Relaxed surfaces of Ti4ZrSn3O16 (Pc)

Miller indices refer to the conventional cell with roughly a = 18.9 Å, b = 5.6 Å, c = 5.2 Å, beta = 90.1°. A slab's termination, or an adsorbate's site, needn't be the most stable one. Unless it was free, the lattice is the bulk crystal's, which may come from another functional.

A (010) slab (64 O, 12 Sn, 16 Ti and 4 Zr atoms), relaxed in r2SCAN:
96
Lattice="5.1624 0 0 0.2292 18.9366 0 0 0 25.111" pbc="T T F"
O 4.303 4.689 7.403
O 3.031 9.525 7.388
O 3.709 14.144 7.358
O 4.743 0.089 7.481
O 2.171 2.171 7.494
O 0.52 11.678 7.511
O 1.904 6.92 7.601
O 0.917 16.431 7.582
Ti 0.791 1.223 8.214
Ti 1.913 10.713 8.16
Sn 2.429 15.321 8.223
Sn 0.388 5.847 8.344
Zr 3.251 3.453 8.57
Ti 2.839 8.08 8.583
Ti 5.161 17.563 8.639
Sn 4.683 12.962 8.663
O 4.591 7.415 9.039
O 3.421 16.817 9.034
O 2.968 11.906 9.123
O 4.967 2.432 9.18
O 1.633 4.574 9.194
O 1.181 14.091 9.163
O 1.461 9.342 9.253
O 1.461 18.757 9.269
O 4.297 4.827 10.207
O 3.749 14.222 10.198
O 2.153 7.239 10.326
O 0.719 16.671 10.346
O 2.424 2.44 10.404
O 0.333 11.964 10.398
O 3.916 18.846 10.435
O 4.181 9.47 10.466
Ti 0.549 8.404 10.721
Sn 2.093 13.022 10.697
Ti 2.357 17.767 10.709
Zr 0.719 3.546 10.869
Sn 3.279 6.059 11.532
Ti 3.263 1.211 11.608
Ti 4.595 10.777 11.639
Sn 4.81 15.427 11.551
O 1.679 0.096 11.944
O 4.98 7.104 11.906
O 1.033 9.661 11.949
O 2.973 11.755 11.944
O 3.107 16.475 11.891
O 4.834 2.24 11.999
O 1.274 14.293 12.021
O 1.701 4.872 12.07
O 4.282 4.872 13.041
O 2.253 2.24 13.112
O 3.856 14.293 13.09
O 4.26 0.096 13.166
O 2.399 7.104 13.205
O 3.614 9.661 13.162
O 0.392 11.755 13.167
O 0.525 16.475 13.22
Ti 0.682 1.211 13.503
Ti 2.014 10.777 13.472
Sn 0.698 6.059 13.579
Sn 2.229 15.427 13.56
Zr 3.3 3.546 14.242
Ti 3.13 8.404 14.39
Sn 4.674 13.022 14.414
Ti 4.938 17.767 14.402
O 1.6 9.47 14.645
O 5.005 2.44 14.707
O 2.914 11.964 14.713
O 1.335 18.846 14.676
O 4.734 7.239 14.785
O 3.3 16.671 14.765
O 1.716 4.827 14.904
O 1.168 14.222 14.913
O 4.042 18.757 15.842
O 2.386 2.432 15.931
O 4.214 4.574 15.916
O 4.042 9.342 15.858
O 3.762 14.091 15.948
O 0.387 11.906 15.988
O 2.01 7.415 16.072
O 0.839 16.817 16.077
Sn 2.101 12.962 16.448
Zr 0.67 3.453 16.541
Ti 0.258 8.08 16.528
Ti 2.58 17.563 16.472
Sn 2.969 5.847 16.767
Ti 3.372 1.223 16.897
Sn 5.01 15.321 16.888
Ti 4.495 10.713 16.951
O 4.485 6.92 17.51
O 3.498 16.431 17.529
O 2.162 0.089 17.63
O 4.752 2.171 17.617
O 3.101 11.678 17.6
O 1.721 4.689 17.708
O 0.45 9.525 17.723
O 1.128 14.144 17.753

A (411) slab (128 O, 24 Sn, 32 Ti and 8 Zr atoms), relaxed in r2SCAN with the first 80 atoms held:
192
Lattice="7.6002 0 0 -1.0185 24.3597 0 0 0 26.8998" pbc="T T F"
Ti 3.762 0.812 11.335
O 5.996 8.22 11.45
O 1.876 14.243 11.406
Ti 1.105 15.942 11.371
Sn 6.698 18.889 11.411
Zr 4.812 22.017 11.481
O 1.407 23.771 11.463
O 1.823 4.932 11.59
O 5.446 11.077 11.632
O 5.32 17.368 11.626
O 2.008 1.864 11.726
Ti 0.673 0.399 11.846
Zr 1.496 21.735 11.829
Ti 5.658 15.504 11.913
Sn 3.537 18.517 11.87
O 4.973 19.988 11.892
Ti 0.872 3.302 12.038
Sn 6.475 6.274 12.044
Ti 2.323 12.349 12.05
O 3.01 7.856 12.13
Sn 4.429 9.339 12.088
O 7.139 1.838 12.174
O 2.523 16.785 12.347
O 6.38 23.089 12.306
O 6.715 4.296 12.375
O 2.656 10.488 12.359
Sn 3.339 5.888 12.522
O 2.047 19.74 12.488
Ti 5.419 2.867 12.576
Sn 1.291 8.953 12.565
Ti 6.878 11.91 12.593
O 6.108 13.617 12.565
O -0.194 16.047 12.814
O 3.342 22.233 12.942
O 4.499 1.163 13.009
O 0.438 7.141 13.014
O 3.984 3.983 13.199
O -0.219 10.076 13.314
O 3.475 12.938 13.405
O -0.499 19.01 13.391
O 5.057 6.554 13.508
O 0.999 12.541 13.509
O 4.706 15.406 13.605
O 0.613 21.609 13.713
O 1.165 0.143 13.853
O 1.199 3.392 13.929
O 3.986 18.35 13.917
O 4.669 9.443 14.096
Ti 5.198 13.559 14.317
Ti -0.763 22.789 14.28
O 2.49 5.836 14.395
O 5.97 11.86 14.352
Sn 3.192 16.506 14.356
Zr 1.306 19.633 14.426
O 5.501 21.388 14.408
O 5.917 2.549 14.535
O 1.939 8.693 14.577
O 1.814 14.985 14.571
O 5.083 23.841 14.671
Sn 0.03 16.134 14.815
O 1.466 17.605 14.838
Zr 5.59 19.352 14.774
Ti 3.748 22.375 14.791
Ti 2.151 13.12 14.859
Ti 4.965 0.919 14.983
Sn 2.968 3.891 14.99
Sn 0.922 6.955 15.034
Ti 6.417 9.966 14.995
O 7.103 5.473 15.075
O 2.614 23.815 15.119
O 3.209 1.913 15.321
O 6.75 8.105 15.304
O 6.617 14.401 15.293
O 2.873 20.705 15.252
O 6.141 17.357 15.433
Ti 1.913 0.484 15.521
Sn 7.432 3.504 15.467
Sn 5.385 6.57 15.51
Ti 3.372 9.527 15.538
O 2.602 11.234 15.51
O 6.409 23.85 7.515
O 2.879 17.655 7.641
O 4.118 20.033 7.724
O 0.877 2.001 7.783
O 3.383 23.013 7.823
O 0.513 4.784 7.983
O 0.624 8.07 8.106
O 3.996 14.252 8.265
Zr 1.421 0.201 8.446
O 5.76 1.777 8.413
O 1.873 10.664 8.449
O 5.422 16.673 8.366
Ti 4.476 18.325 8.382
Sn 2.687 21.259 8.42
Ti 7.285 3.195 8.459
O 1.181 19.729 8.477
O 0.842 22.318 8.541
O 5.458 4.237 8.618
O 5.289 7.208 8.624
O 1.271 13.417 8.635
Zr 4.846 24.041 8.686
O 6.434 10.252 9.023
Ti 1.755 17.849 9.01
Sn -0.516 20.895 8.99
Ti 4.23 2.779 9.11
O 3.023 4.212 9.098
Sn 2.187 8.785 9.108
Sn 0.345 11.726 9.126
O 6.12 12.838 9.103
Ti 5.488 14.986 9.105
Ti 4.414 5.764 9.177
O 3.247 1.152 9.272
O 2.683 6.718 9.276
O 6.086 19.174 9.338
Ti 1.314 5.266 9.513
Sn 6.803 8.22 9.476
Ti 2.636 14.194 9.47
O 1.863 16.021 9.541
O 5.537 22.085 9.523
Sn 4.842 11.381 9.693
O 3.304 18.458 9.891
O 0.243 0.252 10.025
O 3.923 9.543 9.96
O 0.381 3.506 10.1
O -0.118 6.325 10.267
O 3.29 12.461 10.347
O 2.961 21.391 10.416
O 6.905 15.314 10.466
O 0.863 8.986 10.621
O 4.409 15.046 10.589
O 0.635 17.839 10.676
O 4.068 23.998 10.736
O 4.652 2.574 10.896
O 4.714 5.715 11.004
O -0.092 20.765 10.973
O 0.537 11.844 11.145
O 3.939 13.658 15.768
O 4.527 4.723 15.936
O -0.165 19.914 15.871
O -0.004 23.111 15.974
O 0.534 1.595 16.206
O 3.855 7.646 16.235
O 0.07 10.434 16.316
O 3.661 16.605 16.299
O 5.172 10.166 16.441
O 1.569 4.186 16.456
O 1.2 13.026 16.579
O 4.735 19.255 16.651
O 4.271 22.159 16.744
O 5.381 1.032 16.797
O 1.173 7.023 17.013
O 0.487 15.93 16.956
Sn -0.373 14.097 17.213
O 6.617 3.491 17.349
Ti 3.335 20.401 17.33
O 2.617 9.451 17.372
Ti 1.841 11.28 17.445
Zr 5.475 17.343 17.499
O 1.955 19.014 17.522
O 2.48 0.167 17.598
O 5.96 6.288 17.588
Ti 0.23 19.917 17.666
O 1.611 21.496 17.728
Ti 6.591 10.486 17.8
O 5.971 12.612 17.796
Sn 4.164 13.727 17.789
Zr 2.374 16.786 17.775
Ti 0.397 22.885 17.768
Sn 4.97 4.54 17.899
Ti 2.72 7.62 17.903
O 5.632 15.21 17.913
Sn 7.183 1.571 18.135
O 3.575 3.106 18.268
O 3.197 12.074 18.294
O -0.615 18.468 18.301
O -0.801 21.469 18.266
Sn 4.13 1.055 18.394
O 2.733 14.942 18.413
Ti 4.913 22.489 18.405
O 6.446 23.916 18.418
Sn 1.75 4.203 18.474
O 3.28 5.69 18.451
Ti -0.013 7.143 18.514
O 6.649 8.805 18.541
O 0.489 11.214 18.648
O 3.97 17.464 18.731
O 4.125 20.865 18.866
O 1.077 2.467 19.098
O 3.7 23.609 19.083
O 0.352 5.464 19.189
O 1.601 7.818 19.262
O 5.656 1.87 19.385

A (110) slab (64 O, 12 Sn, 16 Ti and 4 Zr atoms), relaxed in r2SCAN with the first 36 atoms held:
96
Lattice="5.1624 0 0 0.2292 19.741 0 0 0 25.8871" pbc="T T F"
Sn 4.621 12.986 11.041
O 1.804 4.494 11.074
O 1.131 14.176 11.093
O 0.397 17.024 11.513
Ti 2.051 18.035 11.46
O 2.626 6.957 11.634
O 2.867 12.033 11.569
Ti 3.188 0.855 11.741
O 4.816 1.912 11.758
O 4.386 4.789 12.076
Sn 0.865 6.023 12.168
O 3.712 14.491 12.162
O 1.765 19.658 12.32
Ti 3.421 8.512 12.424
O 1.777 9.605 12.395
O 2.234 2.248 12.901
O 5.078 7.631 12.93
O 0.286 12.432 12.924
Sn 2.04 13.519 12.851
Sn 4.621 16.087 13.036
O 2.867 17.166 12.968
O 4.117 0.268 13.51
Ti 0.607 1.37 13.488
O 4.358 9.944 13.546
Zr 3.323 3.865 13.601
O 1.127 15.104 13.73
O 1.665 5.103 13.784
Ti 0.84 9.01 14.114
O 2.497 7.995 14.167
O 5.056 2.935 14.293
O 0.285 17.563 14.316
Ti 4.639 11.571 14.431
O 2.974 12.567 14.374
O 4.246 5.408 14.819
O 3.709 15.417 14.794
Sn 2.039 16.619 14.844
O 0.71 11.029 7.445
O 1.983 0.712 7.476
O 1.445 14.043 7.845
O 4.959 8.397 7.893
O 4.632 18.563 8.07
Zr 2.945 2.201 8.416
Sn 1.995 12.29 8.376
Ti 0.808 19.735 8.407
O 1.525 3.492 8.489
Ti 4.97 10.089 8.644
O 2.446 6.582 8.788
O 4.847 1.489 8.939
O 3.228 10.849 8.869
Ti 0.935 7.519 9.025
O 0.38 16.145 8.999
O 4.087 3.928 9.341
O 3.465 13.59 9.442
Sn 2.003 15.096 9.484
Ti 4.707 17.539 9.65
O 1.182 9.178 9.757
O 1.178 18.729 9.86
O 0.679 11.641 9.978
O 2.997 16.682 10.133
O 2.27 1.679 10.231
Zr 0.571 3.071 10.212
Sn 3.35 5.531 10.251
O 5.142 6.564 10.271
Ti 2.237 10.417 10.831
O 3.773 9.418 10.853
O 3.712 18.991 10.907
O 0.98 0.425 15.038
O 1.122 10.605 14.993
Ti 4.819 19.185 15.051
O 2.407 3.355 15.598
O 5.048 8.198 15.572
Sn 3.354 6.943 15.724
Zr 0.609 4.476 15.784
O 0.409 12.902 15.78
O 3.254 17.96 15.902
O 3.744 10.836 16.023
O 3.549 0.683 16.12
Ti 2.135 12.07 16.245
Sn 4.604 14.533 16.398
O 0.895 16.01 16.448
O 1.725 6.052 16.502
Ti 3.322 2.364 16.814
O 2.978 13.46 16.864
O 0.635 18.751 17.018
O 4.832 3.293 17.121
O 2.483 8.415 17.06
Ti 2.368 19.555 17.209
O 4.45 6.238 17.334
Sn 0.645 7.657 17.383
Ti 3.452 9.92 17.537
Sn 4.54 17.342 17.522
O 2.13 1.51 17.927
O 2.141 11.092 17.888
O 4.02 15.573 18.036
O 4.923 9.147 18.365
O 3.262 18.617 18.427

A (410) slab (96 O, 18 Sn, 24 Ti and 6 Zr atoms), relaxed in r2SCAN with the first 48 atoms held:
144
Lattice="5.1624 0 0 0.2292 29.2643 0 0 0 24.8239" pbc="T T F"
O 5.207 8.268 11.109
O 1.665 4.729 11.235
O 1.777 11.984 11.213
O 2.974 15.546 11.243
O 1.131 19.344 11.227
O 2.867 22.873 11.155
O 4.816 0.949 11.291
O 1.129 26.57 11.26
Sn 3.446 7.401 11.747
Zr 3.323 3.593 11.761
Ti 3.421 11.086 11.837
Ti 4.639 14.744 11.838
Sn 4.621 18.321 11.836
Sn 4.621 22.008 11.804
Ti 3.188 0.056 11.856
O 4.246 5.552 11.933
O 3.712 20.194 11.948
Ti 4.633 25.675 11.881
O 2.626 9.352 12.03
O 4.358 12.898 11.989
O 3.711 27.492 12.042
O 2.234 1.857 12.062
O 0.393 16.542 12.089
O 0.285 23.944 12.064
O 5.078 10.626 12.743
O 5.056 3.195 12.849
O 1.12 14.269 12.835
O 2.867 17.813 12.801
O 2.978 25.217 12.784
O 1.804 6.986 12.912
O 1.127 21.567 12.923
O 1.765 28.854 12.855
Ti 0.607 1.445 13.035
Sn 0.865 8.864 12.989
Ti 0.84 12.429 12.977
Ti 2.058 16.086 12.977
Sn 2.039 23.444 13.023
Ti 2.051 27.025 13.027
Zr 0.742 5.216 13.139
Sn 2.04 19.759 13.057
O 4.386 7.782 13.588
O 2.497 11.61 13.578
O 3.701 15.179 13.608
O 3.709 22.412 13.64
O 0.397 26.209 13.626
O 4.117 0.535 13.658
O 2.475 4.208 13.709
O 0.286 18.89 13.715
O 5.14 4.093 7.509
O 1.051 15.007 7.592
O 2.968 18.682 7.561
O 1.697 0.378 7.696
O 1.841 7.747 7.685
O 3.02 11.26 7.675
O 1.038 22.351 7.724
O 4.842 26.153 7.741
O 4.23 1.282 8.184
Sn 3.564 3.213 8.231
O 4.379 8.64 8.216
O 2.621 5.129 8.301
O 0.357 12.222 8.334
O 3.701 15.919 8.261
Sn 4.53 17.798 8.306
O 0.298 19.723 8.349
O 3.682 23.292 8.271
Zr 3.446 28.64 8.3
Ti 3.255 6.958 8.369
Ti 4.47 10.544 8.406
Sn 4.683 14.087 8.361
Ti 4.791 21.549 8.425
O 2.404 26.844 8.359
Ti 3.501 25.18 8.48
O 2.904 13.523 9.106
O 1.867 2.751 9.202
O 5.06 6.412 9.157
O 1.126 10.02 9.215
O 1.097 17.328 9.217
O 2.993 21.027 9.167
O 1.724 24.629 9.218
Sn 0.867 4.635 9.305
Ti 0.791 8.141 9.266
Ti 2.01 11.732 9.253
Sn 2.027 15.487 9.342
Sn 2.053 19.234 9.331
Ti 2.078 22.784 9.285
Ti 0.806 26.484 9.317
O 5.299 28.249 9.286
Zr 0.742 0.969 9.402
O 4.47 3.463 10.039
O 2.484 7.329 9.998
O 3.71 10.842 10.011
O 0.402 21.935 10.042
O 3.653 18.13 10.096
O 4.307 25.477 10.064
O 2.694 29.184 10.099
O 0.341 14.601 10.159
O 5.166 12.569 14.668
O 2.916 27.168 14.706
O 1.657 9.032 14.824
O 1.785 16.29 14.815
O 2.995 19.821 14.817
O 1.081 23.63 14.769
O 0.903 1.643 14.858
O 4.777 5.237 14.87
Sn 3.492 11.624 15.433
Zr 3.296 7.834 15.498
O 4.244 9.754 15.499
Sn 4.639 22.543 15.525
Sn 4.606 26.289 15.519
Ti 4.348 0.775 15.609
Ti 3.12 4.357 15.587
O 2.173 6.07 15.626
Ti 3.492 15.409 15.569
O 4.382 17.111 15.621
Ti 4.697 19.011 15.575
O 3.468 2.482 15.664
O 2.657 13.608 15.744
O 0.423 20.74 15.684
O 3.684 24.437 15.65
O 0.317 28.239 15.758
Ti 1.032 16.603 16.42
Ti 2.236 20.222 16.437
O 2.704 0.278 16.541
Ti 1.645 1.963 16.473
Ti 0.403 5.581 16.5
Sn 0.855 13.047 16.455
O 5.153 14.89 16.509
O 2.892 22.038 16.515
Sn 2.097 27.684 16.505
O 1.532 3.855 16.643
O 5.03 7.412 16.61
Zr 0.832 9.458 16.622
O 1.873 11.243 16.561
O 1.118 18.505 16.601
Sn 1.952 23.979 16.558
O 1.113 25.845 16.606
O 2.482 15.881 17.149
O 3.643 19.401 17.128
O 0.199 1.237 17.195
O 4.14 4.779 17.179
O 2.372 8.444 17.2
O 4.601 11.892 17.19
O 0.401 23.069 17.298
O 3.621 26.747 17.27
